Relaxed structures: F-43m LiZnP(110) on I-42d ZnSnP2(110)

2 cells of LiZnP(110) on 1 of ZnSnP2(110), with [1-1-2] along [1-11]; the film is strained by −0.8% and −1.0% in the plane and +0.5% along its normal. The learned potential PET-MAD placed the film on the substrate, for up to three pairs of terminations. DFT then relaxed up to 6 Å on each side of the interface, with the rest of the substrate held and the rest of the film rigid, and the same atoms of each slab alone.

The interface (22 Li, 46 P, 12 Sn and 34 Zn atoms), relaxed in r2SCAN+rVV10:
114
Lattice="6.9057 0 0 -2.3148 6.5062 0 0 0 57.6" pbc="T T F"
P 1.235 3.892 6.548
P 5.887 0.788 6.612
Zn -0.829 3.083 7.206
Sn 1.399 6.217 7.173
Zn 2.241 3.29 8.644
P 4.525 3.985 8.7
Sn -2.284 6.495 8.759
P 2.356 0.92 8.87
P 1.199 4.122 10.659
Sn 5.744 3.244 10.775
Zn 1.151 6.502 10.785
P 5.72 0.732 10.858
P 2.25 0.742 12.671
Zn 0 0 12.758
Sn 2.296 3.253 12.758
P 4.646 4.138 12.845
Sn 3.453 0 14.749
P 5.803 0.884 14.662
Zn -1.157 3.253 14.749
P 1.093 3.995 14.836
Sn 0 0 16.739
Zn 2.296 3.253 16.739
P 4.546 3.995 16.652
P 2.351 0.884 16.826
P 1.193 4.138 18.643
Zn 3.453 0 18.73
Sn -1.157 3.253 18.73
P 5.703 0.742 18.817
P 2.25 0.742 20.634
Zn 0 0 20.721
Sn 2.296 3.253 20.721
P 4.646 4.138 20.808
P 5.803 0.884 22.625
Sn 3.453 0 22.712
Zn -1.157 3.253 22.712
P 1.093 3.995 22.799
P 4.543 3.998 24.609
Sn 6.901 0.004 24.709
Zn 2.3 3.246 24.684
P 2.348 0.884 24.792
P 1.2 4.164 26.566
Zn 3.421 0.023 26.723
Sn -1.128 3.239 26.658
P 5.686 0.737 26.786
Sn 2.326 3.183 28.576
Zn 0.011 0.052 28.685
P 2.303 0.686 28.689
P 4.675 4.139 28.736
Zn 3.504 0.025 30.63
P 5.772 0.804 30.684
Li 1.161 1.539 30.744
Zn 5.768 3.193 30.66
P 1.161 4.058 30.683
Li 3.476 4.926 30.797
P 2.354 0.773 32.711
Li 4.656 1.584 32.706
Zn 2.348 3.208 32.692
P 4.653 4.033 32.705
Li 0.026 4.862 32.726
Zn -2.288 6.5 32.694
P 5.801 0.781 34.728
Li 1.203 1.585 34.719
Zn -1.111 3.219 34.723
P 1.195 4.032 34.71
Li 3.502 4.845 34.716
Zn 1.186 6.477 34.724
P 2.349 0.78 36.737
Li 4.655 1.591 36.737
Zn 2.343 3.223 36.736
P 4.644 4.033 36.737
Li 0.044 4.844 36.737
Zn -2.268 6.476 36.736
P 5.802 0.78 38.759
Li 1.202 1.591 38.758
Zn -1.11 3.223 38.757
P 1.192 4.033 38.759
Li 3.497 4.844 38.758
Zn 1.185 6.476 38.757
P 2.349 0.78 40.78
Li 4.655 1.591 40.779
Zn 2.343 3.223 40.778
P 4.644 4.033 40.78
Li 0.044 4.844 40.779
Zn -2.268 6.476 40.778
P 5.802 0.78 42.801
Li 1.202 1.591 42.8
Zn -1.11 3.223 42.8
P 1.192 4.033 42.801
Li 3.497 4.844 42.8
Zn 1.185 6.476 42.8
P 2.349 0.78 44.822
Li 4.655 1.591 44.821
Zn 2.343 3.223 44.821
P 4.644 4.033 44.822
Li 0.044 4.844 44.821
Zn -2.268 6.476 44.821
P 5.807 0.778 46.817
Li 1.211 1.587 46.834
Zn -1.102 3.216 46.823
P 1.197 4.031 46.817
Li 3.506 4.84 46.834
Zn 1.194 6.469 46.823
Li 4.627 1.613 48.782
Li 0.017 4.866 48.782
P 2.322 0.802 48.878
Zn 2.305 3.249 48.883
P 4.618 4.055 48.878
Zn -2.305 6.503 48.883
Zn -0.829 3.028 50.446
Zn 1.466 6.281 50.446
P 5.824 0.771 50.897
P 1.213 4.024 50.897
Li 1.273 1.55 51.083
Li 3.568 4.803 51.083

The strained slab of F-43m LiZnP(110) alone (22 Li, 22 P and 22 Zn atoms), relaxed in r2SCAN+rVV10:
66
Lattice="6.9057 0 0 -2.3148 6.5062 0 0 0 34.56" pbc="T T F"
Li 1.267 1.543 6.935
Li 3.562 4.795 6.936
P 5.806 0.776 7.136
P 1.196 4.03 7.136
Zn -0.844 3.032 7.61
Zn 1.452 6.285 7.61
Zn 0 0 9.151
P 2.312 0.805 9.18
Zn 2.295 3.254 9.151
P 4.608 4.058 9.18
Li 4.618 1.615 9.258
Li 0.007 4.868 9.258
P 5.794 0.784 11.232
Li 1.198 1.592 11.217
Zn -1.117 3.225 11.234
P 1.184 4.038 11.232
Li 3.493 4.845 11.217
Zn 1.178 6.478 11.234
P 2.338 0.786 13.24
Li 4.644 1.597 13.239
Zn 2.331 3.228 13.238
P 4.633 4.039 13.24
Li 0.033 4.85 13.239
Zn -2.279 6.481 13.238
P 5.79 0.786 15.261
Li 1.191 1.597 15.26
Zn -1.122 3.228 15.259
P 1.18 4.039 15.261
Li 3.486 4.85 15.26
Zn 1.174 6.481 15.259
P 2.338 0.786 17.282
Li 4.644 1.597 17.281
Zn 2.331 3.228 17.28
P 4.633 4.039 17.282
Li 0.033 4.85 17.281
Zn -2.279 6.481 17.28
P 5.79 0.786 19.303
Li 1.191 1.597 19.302
Zn -1.122 3.228 19.302
P 1.18 4.039 19.303
Li 3.486 4.85 19.302
Zn 1.174 6.481 19.302
P 2.338 0.786 21.324
Li 4.644 1.597 21.324
Zn 2.331 3.228 21.323
P 4.633 4.039 21.324
Li 0.033 4.85 21.324
Zn -2.279 6.481 21.323
P 5.796 0.783 23.32
Li 1.2 1.593 23.336
Zn -1.113 3.222 23.325
P 1.186 4.036 23.32
Li 3.495 4.846 23.336
Zn 1.182 6.475 23.325
Li 4.616 1.619 25.285
Li 0.006 4.872 25.285
Zn -0.001 0.002 25.385
P 2.311 0.808 25.38
Zn 2.294 3.255 25.385
P 4.606 4.061 25.38
Zn -0.841 3.033 26.948
Zn 1.455 6.287 26.948
P 5.812 0.777 27.399
P 1.202 4.03 27.399
Li 1.262 1.556 27.585
Li 3.557 4.809 27.585
